Relaxed structures from a DFT study of the reaction SiH2Cl2(g) → SiHCl2* + H* (dissociative adsorption; SiHCl2 goes to the Ge atom and H to the Si atom) at the two atoms of one dimer (bare Si and bare Ge) on otherwise H-covered Si(001)-2×1

They can include metastable forms and reference structures, such as a clean host or a free molecule. Learned potentials proposed many of the starting structures, and made any amorphous part.

A slab (Cl2GeH48Si112), relaxed in r2SCAN+rVV10 with the first 64 atoms held:
163
Lattice="15.3748 0 0 0 15.3748 0 0 0 27.5" pbc="T T F"
H 1.922 0.789 6
H 5.766 0.789 6
H 9.609 0.789 6
H 13.453 0.789 6
H 1.922 3.055 6
H 5.766 3.055 6
H 9.609 3.055 6
H 13.453 3.055 6
H 1.922 4.633 6
H 5.766 4.633 6
H 9.609 4.633 6
H 13.453 4.633 6
H 1.922 6.899 6
H 5.766 6.899 6
H 9.609 6.899 6
H 13.453 6.899 6
H 1.922 8.476 6
H 5.766 8.476 6
H 9.609 8.476 6
H 13.453 8.476 6
H 1.922 10.742 6
H 5.766 10.742 6
H 9.609 10.742 6
H 13.453 10.742 6
H 1.922 12.32 6
H 5.766 12.32 6
H 9.609 12.32 6
H 13.453 12.32 6
H 1.922 14.586 6
H 5.766 14.586 6
H 9.609 14.586 6
H 13.453 14.586 6
Si 1.922 1.922 6.968
Si 5.766 1.922 6.968
Si 9.609 1.922 6.968
Si 13.453 1.922 6.968
Si 1.922 5.766 6.968
Si 5.766 5.766 6.968
Si 9.609 5.766 6.968
Si 13.453 5.766 6.968
Si 1.922 9.609 6.968
Si 5.766 9.609 6.968
Si 9.609 9.609 6.968
Si 13.453 9.609 6.968
Si 1.922 13.453 6.968
Si 5.766 13.453 6.968
Si 9.609 13.453 6.968
Si 13.453 13.453 6.968
Si 0 1.922 8.327
Si 3.844 1.922 8.327
Si 7.687 1.922 8.327
Si 11.531 1.922 8.327
Si 0 5.766 8.327
Si 3.844 5.766 8.327
Si 7.687 5.766 8.327
Si 11.531 5.766 8.327
Si 0 9.609 8.327
Si 3.844 9.609 8.327
Si 7.687 9.609 8.327
Si 11.531 9.609 8.327
Si 0 13.453 8.327
Si 3.844 13.453 8.327
Si 7.687 13.453 8.327
Si 11.531 13.453 8.327
Si 3.879 0 9.686
Si 7.655 0 9.684
Si 11.567 0 9.682
Si 15.345 0 9.681
Si 3.875 3.844 9.684
Si 7.651 3.844 9.683
Si 11.562 3.844 9.684
Si 15.339 3.844 9.684
Si 3.876 7.687 9.685
Si 7.66 7.687 9.687
Si 11.569 7.687 9.684
Si 15.342 7.687 9.684
Si 3.875 11.531 9.684
Si 7.651 11.531 9.683
Si 11.562 11.53 9.684
Si 15.339 11.53 9.684
Si 1.924 0 10.957
Si 9.612 0 10.954
Si 1.92 3.844 10.957
Si 9.603 3.841 10.955
Si 1.922 7.687 10.961
Si 9.615 7.687 10.963
Si 1.92 11.531 10.957
Si 9.604 11.533 10.955
Si 5.769 0 11.13
Si 13.458 0 11.118
Si 5.763 3.843 11.128
Si 13.449 3.847 11.126
Si 5.768 7.688 11.126
Si 13.456 7.687 11.128
Si 5.764 11.532 11.128
Si 13.449 11.528 11.126
Si 1.923 1.922 12.273
Si 9.616 1.92 12.27
Si 1.92 5.764 12.275
Si 9.647 5.764 12.28
Si 1.92 9.611 12.276
Si 9.646 9.611 12.281
Si 1.923 13.453 12.273
Si 9.616 13.454 12.27
Si 5.769 1.923 12.533
Si 13.457 1.92 12.518
Si 5.756 5.769 12.53
Si 13.435 5.766 12.53
Si 5.756 9.606 12.53
Si 13.435 9.609 12.529
Si 5.769 13.451 12.534
Si 13.457 13.455 12.517
Si 0.109 1.921 13.763
Si 3.734 1.922 13.769
Si 7.807 1.921 13.767
Si 11.432 1.921 13.759
Si 7.792 5.733 13.764
Si 0.096 5.762 13.755
Si 3.728 5.766 13.78
Si 11.426 5.826 13.803
Si 11.426 9.549 13.803
Si 0.096 9.612 13.755
Si 3.728 9.609 13.781
Si 7.792 9.641 13.765
Si 0.108 13.454 13.763
Si 3.734 13.453 13.769
Si 7.807 13.452 13.767
Si 11.432 13.454 13.758
Si 8.739 7.687 14.634
Si 0.716 0 14.984
Si 3.124 0 14.987
Si 8.419 -0.001 14.987
Si 10.827 0 14.979
Si 0.708 3.846 14.982
Si 3.116 3.84 14.99
Si 8.458 3.831 14.988
Si 10.863 3.857 14.966
Si 0.687 7.687 14.97
Si 3.086 7.687 14.985
Si 0.708 11.529 14.982
Si 3.116 11.535 14.99
Si 8.458 11.543 14.989
Si 10.863 11.517 14.966
Ge 11.058 7.687 15.372
H 0.18 0 16.378
H 3.659 0 16.382
H 7.884 -0.001 16.382
H 11.362 0 16.373
H 0.173 3.843 16.376
H 3.644 3.832 16.387
H 7.923 3.836 16.381
H 11.374 3.832 16.37
H 0.16 7.686 16.367
H 3.562 7.688 16.395
H 7.969 7.684 16.434
H 0.173 11.531 16.376
H 3.643 11.544 16.387
H 7.925 11.538 16.382
H 11.374 11.543 16.37
Cl 5.857 6.005 17.375
Cl 5.858 9.368 17.366
Si 6.968 7.687 17.568
H 7.676 7.693 18.858

A slab (Cl2GeH48Si112), relaxed in r2SCAN+rVV10 with the first 64 atoms held:
163
Lattice="15.3748 0 0 0 15.3748 0 0 0 27.5" pbc="T T F"
H 1.922 0.789 6
H 5.766 0.789 6
H 9.609 0.789 6
H 13.453 0.789 6
H 1.922 3.055 6
H 5.766 3.055 6
H 9.609 3.055 6
H 13.453 3.055 6
H 1.922 4.633 6
H 5.766 4.633 6
H 9.609 4.633 6
H 13.453 4.633 6
H 1.922 6.899 6
H 5.766 6.899 6
H 9.609 6.899 6
H 13.453 6.899 6
H 1.922 8.476 6
H 5.766 8.476 6
H 9.609 8.476 6
H 13.453 8.476 6
H 1.922 10.742 6
H 5.766 10.742 6
H 9.609 10.742 6
H 13.453 10.742 6
H 1.922 12.32 6
H 5.766 12.32 6
H 9.609 12.32 6
H 13.453 12.32 6
H 1.922 14.586 6
H 5.766 14.586 6
H 9.609 14.586 6
H 13.453 14.586 6
Si 1.922 1.922 6.968
Si 5.766 1.922 6.968
Si 9.609 1.922 6.968
Si 13.453 1.922 6.968
Si 1.922 5.766 6.968
Si 5.766 5.766 6.968
Si 9.609 5.766 6.968
Si 13.453 5.766 6.968
Si 1.922 9.609 6.968
Si 5.766 9.609 6.968
Si 9.609 9.609 6.968
Si 13.453 9.609 6.968
Si 1.922 13.453 6.968
Si 5.766 13.453 6.968
Si 9.609 13.453 6.968
Si 13.453 13.453 6.968
Si 0 1.922 8.327
Si 3.844 1.922 8.327
Si 7.687 1.922 8.327
Si 11.531 1.922 8.327
Si 0 5.766 8.327
Si 3.844 5.766 8.327
Si 7.687 5.766 8.327
Si 11.531 5.766 8.327
Si 0 9.609 8.327
Si 3.844 9.609 8.327
Si 7.687 9.609 8.327
Si 11.531 9.609 8.327
Si 0 13.453 8.327
Si 3.844 13.453 8.327
Si 7.687 13.453 8.327
Si 11.531 13.453 8.327
Si 3.878 0 9.685
Si 7.656 0 9.684
Si 11.567 -0.001 9.683
Si 15.344 0 9.683
Si 3.873 3.843 9.683
Si 7.653 3.843 9.683
Si 11.565 3.844 9.684
Si 15.338 3.845 9.686
Si 3.874 7.687 9.683
Si 7.661 7.687 9.685
Si 11.57 7.687 9.685
Si 15.339 7.687 9.685
Si 3.872 11.532 9.683
Si 7.653 11.532 9.682
Si 11.565 11.531 9.684
Si 15.337 11.531 9.685
Si 1.923 0.001 10.959
Si 1.92 3.845 10.959
Si 9.607 3.841 10.954
Si 1.92 7.687 10.959
Si 9.615 7.686 10.961
Si 1.919 11.532 10.958
Si 9.607 11.535 10.952
Si 9.612 15.372 10.956
Si 5.768 -0.001 11.127
Si 13.456 0 11.124
Si 5.763 3.84 11.122
Si 13.45 3.851 11.133
Si 5.767 7.686 11.118
Si 13.455 7.687 11.134
Si 5.763 11.536 11.121
Si 13.45 11.525 11.132
Si 1.923 1.923 12.275
Si 9.617 1.92 12.269
Si 1.92 5.766 12.277
Si 9.65 5.761 12.278
Si 1.917 9.61 12.273
Si 9.651 9.613 12.272
Si 1.922 13.453 12.274
Si 9.614 13.452 12.274
Si 5.766 1.922 12.528
Si 13.456 1.922 12.524
Si 5.755 5.766 12.52
Si 13.435 5.769 12.543
Si 5.752 9.609 12.513
Si 13.435 9.606 12.541
Si 5.768 13.452 12.531
Si 13.454 13.453 12.524
Si 7.792 5.73 13.748
Si 7.791 9.652 13.735
Si 0.11 1.923 13.768
Si 3.735 1.923 13.769
Si 7.803 1.918 13.759
Si 11.428 1.922 13.765
Si 0.103 5.768 13.767
Si 3.733 5.767 13.775
Si 11.419 5.83 13.813
Si 11.419 9.549 13.809
Si 0.102 9.609 13.765
Si 3.73 9.611 13.767
Si 7.802 13.45 13.77
Si 0.109 13.453 13.767
Si 3.735 13.454 13.768
Si 11.427 13.451 13.767
Si 8.701 7.696 14.64
Si 0.718 0 14.986
Si 3.126 0 14.988
Si 8.413 0 14.987
Si 10.821 0 14.983
Si 0.716 3.847 14.987
Si 3.125 3.843 14.991
Si 8.443 3.828 14.982
Si 10.85 3.859 14.972
Si 0.713 7.689 14.987
Si 3.121 7.691 14.988
Si 0.715 11.529 14.985
Si 3.123 11.533 14.987
Si 8.441 11.535 14.991
Si 10.849 11.514 14.975
Ge 11.032 7.693 15.38
H 7.718 7.814 16.211
H 0.184 0 16.381
H 3.662 0 16.381
H 7.875 0.005 16.38
H 11.353 0.001 16.378
H 0.183 3.843 16.382
H 3.661 3.843 16.385
H 7.886 3.826 16.368
H 11.353 3.835 16.38
H 0.184 7.69 16.383
H 3.653 7.702 16.383
H 0.183 11.531 16.381
H 3.661 11.53 16.38
H 7.883 11.504 16.376
H 11.359 11.537 16.379
H 8.965 6.04 17.425
Si 7.901 7.045 17.52
Cl 6.097 6.175 17.843
Cl 8.328 8.464 18.896

A slab (Cl2GeH48Si112), relaxed in r2SCAN+rVV10 with the first 64 atoms held:
163
Lattice="15.3748 0 0 0 15.3748 0 0 0 27.5" pbc="T T F"
H 1.922 0.789 6
H 5.766 0.789 6
H 9.609 0.789 6
H 13.453 0.789 6
H 1.922 3.055 6
H 5.766 3.055 6
H 9.609 3.055 6
H 13.453 3.055 6
H 1.922 4.633 6
H 5.766 4.633 6
H 9.609 4.633 6
H 13.453 4.633 6
H 1.922 6.899 6
H 5.766 6.899 6
H 9.609 6.899 6
H 13.453 6.899 6
H 1.922 8.476 6
H 5.766 8.476 6
H 9.609 8.476 6
H 13.453 8.476 6
H 1.922 10.742 6
H 5.766 10.742 6
H 9.609 10.742 6
H 13.453 10.742 6
H 1.922 12.32 6
H 5.766 12.32 6
H 9.609 12.32 6
H 13.453 12.32 6
H 1.922 14.586 6
H 5.766 14.586 6
H 9.609 14.586 6
H 13.453 14.586 6
Si 1.922 1.922 6.968
Si 5.766 1.922 6.968
Si 9.609 1.922 6.968
Si 13.453 1.922 6.968
Si 1.922 5.766 6.968
Si 5.766 5.766 6.968
Si 9.609 5.766 6.968
Si 13.453 5.766 6.968
Si 1.922 9.609 6.968
Si 5.766 9.609 6.968
Si 9.609 9.609 6.968
Si 13.453 9.609 6.968
Si 1.922 13.453 6.968
Si 5.766 13.453 6.968
Si 9.609 13.453 6.968
Si 13.453 13.453 6.968
Si 0 1.922 8.327
Si 3.844 1.922 8.327
Si 7.687 1.922 8.327
Si 11.531 1.922 8.327
Si 0 5.766 8.327
Si 3.844 5.766 8.327
Si 7.687 5.766 8.327
Si 11.531 5.766 8.327
Si 0 9.609 8.327
Si 3.844 9.609 8.327
Si 7.687 9.609 8.327
Si 11.531 9.609 8.327
Si 0 13.453 8.327
Si 3.844 13.453 8.327
Si 7.687 13.453 8.327
Si 11.531 13.453 8.327
Si 3.878 0 9.685
Si 7.655 -0.001 9.683
Si 11.566 0 9.683
Si 15.345 0 9.681
Si 3.871 3.843 9.683
Si 7.65 3.843 9.681
Si 11.564 3.846 9.687
Si 15.337 3.845 9.686
Si 3.874 7.687 9.684
Si 7.663 7.687 9.687
Si 11.572 7.687 9.687
Si 15.34 7.687 9.686
Si 3.872 11.532 9.682
Si 7.65 11.533 9.679
Si 11.564 11.53 9.685
Si 15.338 11.531 9.685
Si 9.602 11.535 10.95
Si 1.923 0 10.958
Si 1.918 3.845 10.96
Si 9.602 3.843 10.954
Si 1.921 7.686 10.96
Si 9.619 7.685 10.966
Si 1.919 11.532 10.957
Si 9.609 15.373 10.954
Si 5.769 -0.001 11.128
Si 13.458 0 11.121
Si 5.762 3.838 11.12
Si 13.451 3.852 11.135
Si 5.769 7.687 11.119
Si 13.457 7.685 11.137
Si 5.762 11.537 11.12
Si 13.452 11.526 11.132
Si 1.922 1.922 12.273
Si 9.61 1.92 12.266
Si 1.917 5.766 12.279
Si 9.651 5.762 12.288
Si 1.921 9.61 12.272
Si 9.645 9.614 12.275
Si 1.923 13.453 12.273
Si 9.614 13.452 12.271
Si 5.767 1.922 12.529
Si 13.458 1.921 12.521
Si 5.755 5.764 12.515
Si 5.754 9.611 12.513
Si 13.446 9.607 12.54
Si 5.768 13.452 12.531
Si 13.457 13.454 12.523
Si 13.444 5.768 12.551
Si 0.111 1.923 13.768
Si 3.735 1.921 13.766
Si 7.802 1.921 13.766
Si 11.426 1.918 13.751
Si 7.779 5.726 13.763
Si 0.108 5.768 13.781
Si 3.733 5.764 13.768
Si 11.428 5.811 13.823
Si 0.11 9.608 13.767
Si 3.733 9.612 13.766
Si 7.779 9.649 13.756
Si 11.424 9.568 13.799
Si 0.111 13.453 13.767
Si 3.735 13.453 13.767
Si 7.803 13.451 13.768
Si 11.429 13.455 13.762
Si 8.744 7.689 14.553
Si 0.719 0 14.987
Si 3.127 0 14.987
Si 8.414 -0.001 14.987
Si 10.822 0.002 14.979
Si 0.721 3.842 14.992
Si 3.129 3.841 14.988
Si 8.446 3.83 14.994
Si 10.85 3.839 14.977
Si 0.727 7.692 14.994
Si 3.134 7.689 14.986
Si 0.718 11.53 14.986
Si 3.127 11.533 14.987
Si 8.447 11.54 14.993
Si 10.853 11.523 14.977
Ge 11.012 7.703 15.334
H 0.184 0 16.381
H 3.665 0.001 16.38
H 7.879 0 16.381
H 11.36 0.007 16.372
H 0.199 3.826 16.39
H 3.67 3.843 16.379
H 11.359 3.766 16.376
H 7.895 3.852 16.381
H 0.209 7.708 16.392
H 3.677 7.691 16.376
H 0.185 11.531 16.381
H 3.666 11.53 16.379
H 7.894 11.514 16.379
H 11.368 11.539 16.379
Cl 13.417 5.776 17.572
H 10.537 5.736 17.834
Si 11.695 6.273 18.566
H 11.654 7.73 18.76
Cl 11.731 5.38 20.409
